Relaxed structures: P-62m TaN(11-20) on Fm-3m TiC(100)

3 cells of TaN(11-20) on 8 of TiC(100), with [1-100] along [001]; the film is strained by −0.7% and −3.8% in the plane and +2.0% along its normal. The learned potential PET-MAD placed the film on the substrate, for up to three pairs of terminations. DFT then relaxed up to 6 Å on each side of the interface, with the rest of the substrate held and the rest of the film rigid, and the same atoms of each slab alone.

The strained slab of P-62m TaN(11-20) alone (45 N and 45 Ta atoms), relaxed in r2SCAN+rVV10:
90
Lattice="6.1178 6.1178 0 -6.1178 6.1178 0 0 0 25.6" pbc="T T F"
N 0.051 3.555 6.96
N -1.988 5.594 6.96
N 2.397 5.904 6.961
N -4.027 7.634 6.96
N 0.357 7.944 6.961
N -1.682 9.983 6.961
N 4.283 7.789 7.36
N 2.244 9.828 7.36
N 0.204 11.867 7.36
Ta 0.242 1.706 7.829
Ta -1.797 3.746 7.829
Ta 4.246 5.714 7.83
Ta -3.837 5.785 7.829
Ta 2.206 7.753 7.829
Ta 0.167 9.793 7.829
Ta 1.224 4.73 7.938
Ta -0.815 6.769 7.938
Ta -2.855 8.808 7.938
N -0.64 2.863 9.511
N -2.679 4.902 9.511
N 3.089 6.598 9.512
N -4.718 6.941 9.511
N 1.05 8.637 9.512
N -0.99 10.676 9.512
N 1.224 4.73 10.003
N -0.815 6.769 10.003
N -2.854 8.809 10.002
Ta 1.213 2.674 10.553
Ta -0.826 4.714 10.553
Ta 3.275 4.747 10.552
Ta -2.865 6.753 10.553
Ta 1.236 6.786 10.552
Ta 4.284 7.789 10.585
Ta -0.804 8.825 10.552
Ta 2.244 9.829 10.585
Ta 0.205 11.868 10.585
N 0.035 3.528 12.136
N -2.004 5.567 12.136
N 2.414 5.933 12.136
N -4.043 7.606 12.136
N 0.375 7.973 12.136
N -1.664 10.012 12.136
N 4.284 7.789 12.636
N 2.245 9.828 12.636
N 0.205 11.867 12.636
Ta 0.212 1.679 13.205
Ta -1.827 3.718 13.205
Ta 1.224 4.73 13.236
Ta 4.274 5.742 13.203
Ta -3.866 5.757 13.205
Ta -0.815 6.77 13.236
Ta 2.235 7.781 13.203
Ta -2.855 8.809 13.236
Ta 0.195 9.82 13.203
N -0.683 2.818 14.835
N -2.723 4.857 14.835
N 3.142 6.646 14.837
N -4.762 6.896 14.835
N 1.103 8.686 14.837
N -0.937 10.725 14.837
N 1.23 4.732 15.237
N -0.81 6.771 15.237
N -2.849 8.811 15.237
Ta 1.223 2.687 15.8
Ta -0.817 4.726 15.8
Ta 3.274 4.738 15.803
Ta -2.856 6.766 15.8
Ta 1.234 6.778 15.803
Ta -0.805 8.817 15.803
Ta 4.29 7.791 16.025
Ta 2.25 9.831 16.025
Ta 0.211 11.87 16.025
N 0.144 3.647 17.408
N -1.895 5.686 17.408
N 2.321 5.821 17.408
N -3.934 7.725 17.408
N 0.282 7.86 17.408
N -1.758 9.899 17.408
N 4.292 7.794 18.347
N 2.253 9.833 18.347
N 0.214 11.873 18.347
Ta 0.26 1.723 18.381
Ta -1.779 3.762 18.381
Ta 4.246 5.708 18.374
Ta -3.818 5.802 18.381
Ta 2.207 7.747 18.374
Ta 0.168 9.786 18.374
Ta 1.234 4.732 18.681
Ta -0.805 6.771 18.681
Ta -2.845 8.811 18.681
